Relaxed structures: amorphous Sb38Ge5Te57

A learned potential made each cell by melting and quenching, and DFT then relaxed it at 0 K.

A cell of the glass, with its volume free (5 Ge, 38 Sb and 57 Te atoms), relaxed in r2SCAN+rVV10:
100
Lattice="15.1498 0 0 0 15.1498 0 0 0 15.1498" pbc="T T T"
Te 4.569 0.333 0.144
Te 8.509 3.051 0.54
Sb 9.134 0.302 0.746
Sb 1.367 5.195 0.672
Te 1.229 12.356 0.747
Te 12.631 9.906 1.003
Sb 12.183 0.516 1.108
Te 9.051 7.538 1.082
Sb 5.427 3.453 1.214
Sb 3.96 12.282 1.663
Te 3.585 9.465 1.81
Sb 14.232 4.141 2.059
Te 2.708 3.154 2.292
Sb 10.258 5.232 2.303
Te 15.09 0.689 2.357
Te 5.768 6.062 2.451
Sb 9.733 10.275 2.518
Te 12.822 6.599 2.553
Te 1.242 6.879 2.955
Te 11.475 12.706 3.256
Te 11.092 1.819 3.451
Te 7.003 10.844 3.539
Te 7.732 14.449 3.717
Sb 15.049 13.226 3.797
Sb 7.459 2.158 4.083
Sb 3.524 5.566 4.125
Sb 13.947 1.837 4.829
Te 14.686 10.195 4.755
Te 2.442 13.789 4.855
Ge 10.327 14.748 4.859
Te 4.879 1.439 5.047
Te 9.309 5.308 4.984
Te 10.559 8.972 4.962
Sb 6.745 8.498 5.115
Te 3.882 8.436 5.356
Sb 12.039 4.823 5.666
Sb 12.135 11.223 5.699
Te 13.66 14.414 6.062
Te 1.418 2.526 6.153
Sb 6.783 14.67 6.504
Te 8.674 1.803 6.6
Te 5.858 5.407 6.583
Te 5.023 11.902 6.572
Te 14.828 6.556 6.782
Ge 1.307 14.875 7.099
Te 9.52 12.895 7.2
Te 12.32 2.597 7.404
Sb 0.418 9.423 7.393
Ge 3.838 6.921 7.644
Sb 7.018 10.059 7.581
Sb 12.176 6.928 7.675
Sb 5.064 2.984 7.77
Sb 15.088 3.709 8.302
Te 3.842 0.06 8.518
Sb 8.705 4.824 8.463
Te 13.174 10.072 8.712
Te 1.176 12.181 8.719
Te 8.978 7.577 9.079
Sb 10.281 0.048 9.156
Te 5.089 8.826 9.242
Sb 3.947 12.403 9.168
Te 2.738 4.268 9.47
Sb 9.578 11.328 9.574
Te 15.011 1.113 9.804
Te 7.463 15.064 9.765
Te 6.556 4.133 10.136
Te 12.699 5.614 10.169
Te 1.702 8.362 10.507
Ge 10.364 4.467 10.604
Sb 2.571 1.512 10.796
Te 7.262 12.422 10.819
Te 11.33 13.182 10.859
Ge 15.079 13.329 11.078
Sb 6.994 7.3 11.193
Sb 13.929 8.643 11.389
Te 10.743 2.012 11.537
Sb 1.756 5.9 11.88
Te 2.418 13.839 12.138
Te 11.131 9.141 12.403
Sb 13.897 2.34 12.464
Te 7.727 9.674 12.6
Sb 3.233 10.102 12.551
Te 9.304 5.676 12.716
Te 14.678 11.073 12.719
Te 6.003 0.295 12.89
Sb 7.644 3.117 12.902
Sb 8.8 14.421 13.295
Te 1.465 2.782 13.421
Te 4.299 7.629 13.414
Te 13.769 14.847 13.47
Te 14.566 6.607 13.559
Te 5.164 4.282 13.678
Sb 11.738 11.523 13.924
Te 5.231 11.872 14.312
Sb 1.578 0.064 14.516
Sb 11.768 7.514 14.869
Sb 1.517 9.683 14.866
Te 9.027 12.071 14.954
Te 12.48 3.169 15.127
Sb 6.032 9.258 15.079

A cell of the glass, with its volume free (5 Ge, 38 Sb and 57 Te atoms), relaxed in r2SCAN+rVV10:
100
Lattice="15.2319 0 0 0 15.2319 0 0 0 15.2319" pbc="T T T"
Sb 10.129 10.287 0.026
Te 6.333 3.619 0.142
Te 9.707 7.192 0.119
Sb 12.59 4.18 0.16
Sb 0.281 4.311 0.236
Ge 1.114 12.532 0.187
Sb 3.806 8.932 0.717
Sb 8.906 2.747 0.795
Te 7.777 0.001 0.854
Te 7.618 11.233 1.095
Te 13.74 10.673 1.531
Sb 3.751 1.457 1.578
Te 1.018 7.635 2.187
Te 6.094 7.221 2.362
Te 4.202 11.454 2.429
Sb 11.236 13.052 2.581
Te 1.629 15.113 2.704
Te 2.957 3.91 2.792
Te 12.431 6.55 3.034
Te 11.713 0.576 3.059
Sb 9.617 6.922 3.137
Sb 8.37 13.205 3.054
Sb 6.007 4.362 3.212
Te 8.974 3.687 3.448
Sb 0.761 10.257 3.391
Te 5.839 1.075 3.547
Te 14.338 3.405 3.63
Te 10.638 9.657 3.642
Te 3.809 9.585 4.534
Sb 1.459 1.975 4.729
Sb 3.914 13.969 4.769
Te 8.4 10.734 4.917
Sb 0.543 5.801 4.952
Te 14.105 9.623 5.379
Sb 12.474 3.604 5.797
Sb 6.747 7.774 5.796
Te 12.027 12.671 5.762
Sb 11.527 0.273 5.872
Sb 13.047 6.51 5.883
Te 5.44 5.229 6.024
Te 4.366 1.29 6.078
Te 1.703 12.707 6.189
Te 9.432 6.838 6.277
Te 8.755 15.213 6.439
Te 5.905 12.678 6.517
Te 14.848 0.342 6.573
Te 2.394 7.612 6.687
Te 1.379 4.053 7.075
Sb 9.637 12.07 7.152
Sb 4.111 10.654 7.312
Sb 8.19 4.339 7.504
Sb 0.431 9.785 7.726
Sb 14.241 2.765 7.919
Te 6.305 8.975 8.301
Te 10.574 3.04 8.58
Te 10.545 9.654 8.633
Sb 1.26 14.071 8.694
Te 3.037 1.059 8.845
Te 6.685 2.108 9.008
Te 14.382 7.563 8.997
Te 13.891 11.963 9.066
Sb 1.782 6.523 9.242
Sb 9.244 0.493 9.357
Sb 5.395 14.374 9.367
Sb 8.168 6.354 9.685
Te 10.983 6.681 9.847
Te 7.951 12.807 10.034
Te 4.884 5.038 10.071
Te 3.424 12.326 10.177
Te 12.164 15.086 10.401
Te 2.735 8.685 10.812
Sb 11.161 11.281 10.881
Ge 11.042 4.255 11.147
Sb 1.829 3.709 11.304
Sb 15.202 11.064 11.412
Ge 6.168 3.076 11.494
Te 14.809 2.007 11.62
Ge 11.547 1.797 12.031
Te 8.501 4.694 11.988
Sb 4.842 7.211 11.953
Te 5.715 15.139 12.135
Te 12.938 9.594 12.311
Sb 2.925 14.526 12.402
Te 8.973 1.212 12.52
Te 9.073 10.071 12.569
Sb 7.131 12.472 12.713
Te 12.648 5.531 12.973
Sb 0.73 5.856 13.08
Te 15.109 13.391 13.078
Te 3.043 2.291 13.426
Ge 8.926 14.181 13.937
Te 5.895 9.471 14.109
Te 3.426 6.172 14.221
Te 1.826 10.19 14.165
Sb 0.291 1.619 14.326
Te 12.372 1.422 14.539
Te 11.181 13.137 14.758
Sb 6.937 6.704 14.95
Te 3.704 13.426 14.852
Sb 14.816 8.64 15.153

A cell of the glass, with its volume free (5 Ge, 38 Sb and 57 Te atoms), relaxed in r2SCAN+rVV10:
100
Lattice="15.2214 0 0 0 15.2214 0 0 0 15.2214" pbc="T T T"
Sb 7.667 1.24 0.317
Te 2.741 4.121 0.592
Te 10.915 11.326 0.614
Te 7.991 8.46 0.678
Te 13.645 14.22 0.986
Sb 3.449 10.214 1.188
Sb 14.7 10.167 1.233
Sb 7.446 11.202 1.298
Sb 14.229 3.021 1.442
Sb 10.759 8.59 1.448
Sb 1.347 14.04 1.436
Te 7.311 4.714 1.492
Te 10.508 1.607 1.55
Te 4.518 14.652 1.552
Sb 0.4 5.514 1.694
Sb 10.094 4.422 1.797
Te 3.931 7.45 1.867
Ge 12.865 12.048 2.281
Te 13.888 8.232 3.017
Te 1.298 11.469 3.034
Te 5.24 10.941 3.281
Te 0.669 1.199 3.416
Te 7.396 13.818 3.674
Sb 3.353 1.887 3.889
Te 5.786 4.897 3.906
Sb 5.905 7.946 3.861
Sb 7.363 1.405 3.991
Te 9.586 9.136 4.011
Te 10.099 13.574 4.209
Sb 10.223 1.5 4.545
Sb 1.666 8.197 4.602
Te 1.526 5.339 4.71
Te 3.809 14.535 5.092
Te 9.936 4.405 5.264
Te 11.757 10.165 5.405
Te 13.509 2.77 5.699
Te 15.065 12.843 5.801
Te 4.162 8 6.106
Ge 14.648 5.004 6.288
Te 12.714 14.348 6.326
Te 13.194 7.166 6.402
Sb 7.408 4.574 6.541
Sb 1.211 15.208 6.542
Te 3.108 2.809 6.644
Te 7.593 11.01 6.627
Sb 10.237 12.204 6.716
Te 7.052 1.373 6.758
Te 7.995 7.367 7.076
Te 0.284 8.533 7.1
Te 3.723 11.765 7.261
Ge 4.547 0.629 7.413
Te 10.447 0.869 7.762
Sb 6.284 13.171 7.897
Sb 12.698 2.886 8.535
Sb 10.973 5.267 8.526
Sb 4.744 5.397 8.546
Te 0.167 4.38 8.771
Sb 1.739 13.323 8.815
Sb 3.118 9.457 8.913
Te 13.84 11.421 8.869
Sb 9.021 14.028 9.198
Te 15.145 0.575 9.265
Te 8.621 3.959 9.348
Sb 12.988 14.055 9.52
Te 10.925 8.92 9.583
Sb 7.183 6.605 9.713
Te 5.136 2.975 9.92
Te 5.74 9.342 10.019
Te 2.787 6.559 10.371
Sb 14.209 6.322 10.597
Te 3.411 14.777 10.566
Ge 12.091 10.928 10.732
Sb 5.689 13.115 10.833
Te 7.307 0.225 10.934
Te 11.999 4.721 11.174
Ge 10.343 12.651 11.207
Te 2.396 10.946 11.32
Sb 9.568 8.349 11.956
Sb 0.243 9.27 12.051
Sb 4.326 8.119 12.264
Te 8.567 11.022 12.289
Te 13.832 13.812 12.32
Te 0.524 2.532 12.391
Sb 4.103 3.923 12.379
Te 11.198 1.46 12.67
Sb 0.589 5.301 12.892
Te 6.065 5.981 12.935
Sb 8.592 2.481 13.083
Sb 13.196 10.757 13.209
Sb 11.136 13.986 13.431
Te 11.965 8.111 13.501
Te 4.923 1.806 14.052
Te 1.87 12.748 14.128
Sb 4.591 13.621 14.147
Te 9.553 4.922 14.262
Te 5.548 10.782 14.372
Te 1.227 8.463 14.554
Te 8.067 13.883 14.558
Te 13.599 5.15 14.697
Sb 1.179 1.894 15.089

A cell of the glass, with its volume free (5 Ge, 38 Sb and 57 Te atoms), relaxed in r2SCAN+rVV10:
100
Lattice="15.2398 0 0 0 15.2398 0 0 0 15.2398" pbc="T T T"
Te 8.378 7.773 0.001
Te 11.753 10.876 0.003
Sb 2.34 1.296 0.281
Sb 14.424 8.396 0.347
Te 14.952 13.108 0.437
Sb 10.564 3.413 0.67
Sb 4.539 9.881 0.893
Te 0.404 4.575 1.25
Ge 10.829 13.358 1.301
Te 8.931 0.38 1.532
Te 5.003 1.41 1.62
Te 12.909 2.2 1.665
Sb 6.575 14.005 1.98
Sb 13.116 6.464 2.078
Te 8.633 11.719 2.106
Sb 2.9 7.929 2.315
Te 0.706 9.708 2.319
Sb 7.35 3.399 2.4
Te 3.311 12.844 2.483
Te 0.878 0.881 2.935
Te 5.777 5.736 2.903
Sb 8.292 7.231 2.929
Te 11.288 8.687 2.986
Sb 0.525 13.292 3.109
Te 9.778 4.765 3.382
Te 12.156 13.736 3.588
Te 6.339 9.601 3.841
Sb 3.68 1.03 4.122
Te 3.054 3.785 4.259
Te 0.25 6.695 4.643
Ge 3.939 8.863 4.61
Te 6.66 1.723 5.07
Te 8.274 13.658 5.145
Sb 10.703 11.877 5.212
Sb 11.995 1.636 5.557
Sb 0.192 3.939 5.645
Sb 5.843 12.194 5.59
Sb 11.772 7.927 5.698
Te 2.374 10.641 5.686
Te 12.539 4.4 5.809
Te 13.485 10.156 5.813
Sb 5.396 4.175 5.926
Te 3.989 7.021 6.507
Te 14.558 0.834 6.554
Sb 7.096 7.871 6.877
Te 9.622 9.281 7.06
Te 4.259 14.19 7.13
Te 8.433 4.996 7.172
Sb 1.237 7.476 7.151
Sb 11.503 13.346 7.593
Te 10.235 1.532 7.802
Sb 6.396 0.695 7.857
Te 6.281 10.619 7.916
Te 0.475 12.568 8.086
Te 1.043 4.831 8.2
Te 4.501 2.778 8.344
Sb 3.24 11.433 8.475
Sb 14.49 10.079 8.619
Sb 11.441 4.006 8.816
Te 9.016 13.107 8.9
Te 11.885 11.039 9.179
Sb 13.884 0.287 9.334
Te 12.907 6.954 9.314
Sb 9.868 7.278 9.636
Sb 7.213 4.56 9.705
Te 6.73 7.46 9.694
Sb 1.52 0.129 9.922
Te 2.663 9.068 10.13
Te 13.484 2.854 10.449
Sb 9.9 15.159 10.615
Te 7.431 1.259 10.848
Te 9.725 4.712 11.183
Te 4 12.876 11.166
Sb 1.668 2.599 11.58
Te 14.474 10.075 11.938
Te 1.118 13.397 11.925
Te 10.133 8.847 11.954
Ge 3.855 10.406 12.022
Sb 12.984 7.621 12.075
Sb 11.99 11.501 12.19
Te 13.401 14.01 12.215
Te 0.149 5.721 12.465
Te 6.376 9.958 12.472
Te 4.907 6.361 12.782
Te 9.156 13.375 12.832
Te 4.125 1.994 13.01
Te 10.834 1.758 13.444
Te 0.049 1.503 13.598
Sb 8.125 0.587 13.936
Te 2.435 10.076 14.186
Ge 14.046 3.949 14.367
Ge 5.84 8.237 14.395
Te 5.77 13.571 14.56
Sb 4.621 4.313 14.708
Sb 8.978 10.666 14.723
Te 7.431 3.994 14.781
Sb 1.407 6.674 14.831
Te 11.662 5.873 14.946
Sb 2.762 13.632 15.018
Sb 12.603 15.128 14.993

A cell of the glass, with its volume free (5 Ge, 38 Sb and 57 Te atoms), relaxed in r2SCAN+rVV10:
100
Lattice="15.09 0 0 0 15.09 0 0 0 15.09" pbc="T T T"
Te 10.706 12.538 0.212
Sb 0.373 2.135 0.344
Sb 12.57 10.376 0.272
Sb 5.346 12.948 0.309
Te 12.286 2.596 0.35
Te 14.768 7.482 0.386
Sb 2.283 5.659 0.87
Te 2.506 0.448 1.254
Te 2.909 10.957 1.346
Te 7.512 6.881 1.521
Sb 5.022 8.867 1.637
Te 4.511 3.931 1.812
Te 11.136 5.362 1.777
Sb 8.822 9.528 2.049
Sb 6.731 0.954 2.174
Te 14.425 12.156 2.476
Te 9.546 0.748 2.632
Te 0.624 3.889 2.575
Sb 11.793 13.639 2.591
Te 5.656 13.556 3.043
Sb 13.635 5.899 3.114
Te 2.903 7.147 3.278
Sb 0.908 9.256 3.251
Sb 1.254 14.102 3.518
Te 10.926 7.73 3.554
Te 9.795 12.118 3.958
Te 14.535 1.078 4.143
Te 6.751 9.901 4.134
Te 2.911 11.041 4.177
Te 8.179 3.994 4.295
Sb 3.89 4.091 4.695
Te 4.002 1.317 5.208
Te 12.523 4.078 5.186
Sb 6.327 7.198 5.246
Sb 9.832 1.883 5.255
Sb 11.005 10.195 5.656
Sb 10.107 5.687 5.85
Te 14.787 8.705 5.791
Te 1.327 4.75 5.924
Sb 13.655 11.355 5.961
Te 12.409 14.598 6.086
Te 3.963 8.174 6.506
Te 7.929 0.148 6.592
Sb 0.913 1.91 6.621
Te 5.228 12.238 6.767
Te 5.869 4.607 7.119
Te 1.243 13.787 7.18
Te 8.119 7.812 7.305
Sb 13.191 2.063 7.698
Te 9.334 11.451 7.688
Sb 14.164 6.29 7.916
Te 11.612 7.478 7.87
Sb 4.995 1.487 7.952
Te 9.818 3.765 8.148
Sb 3.493 5.685 8.423
Sb 5.286 9.945 8.508
Sb 11.323 13.523 8.488
Sb 3.754 13.896 8.522
Sb 13.252 11.248 8.826
Te 2.459 9.986 9.007
Sb 9.112 0.451 9.135
Te 2.753 2.711 9.276
Sb 7.623 5.42 9.355
Ge 0.046 13.101 9.505
Te 7.275 13.502 9.841
Te 13.559 0.192 9.928
Te 13.604 4.229 9.887
Ge 11.102 5.482 9.879
Sb 14.887 8.368 9.853
Sb 10.543 9.966 9.923
Te 7.103 2.754 10.646
Te 5.109 6.716 10.611
Sb 2.421 12.322 10.936
Te 7.927 9.568 11.163
Te 1.465 6.599 11.349
Ge 3.308 8.854 11.634
Te 5.088 11.18 11.569
Te 10.888 12.314 11.571
Sb 4.587 3.334 11.814
Te 12.76 8.303 11.753
Sb 8.055 12.176 12.236
Te 1.885 0.069 12.273
Te 10.41 0.866 12.415
Te 4.594 0.572 12.662
Sb 13.678 11.069 12.692
Sb 13.144 1.351 12.886
Te 9.808 5.101 12.878
Sb 14.324 5.886 13.162
Te 1.394 10.546 13.17
Te 1.49 3.782 13.43
Sb 6.824 6.608 13.829
Te 6.127 3.895 14.315
Te 4.101 7.563 14.255
Te 13.952 13.982 14.26
Sb 9.601 2.714 14.423
Ge 11.695 6.38 14.393
Te 10.436 8.756 14.377
Ge 1.572 13.588 14.469
Te 7.477 14.851 14.795
Te 6.871 10.549 15.06
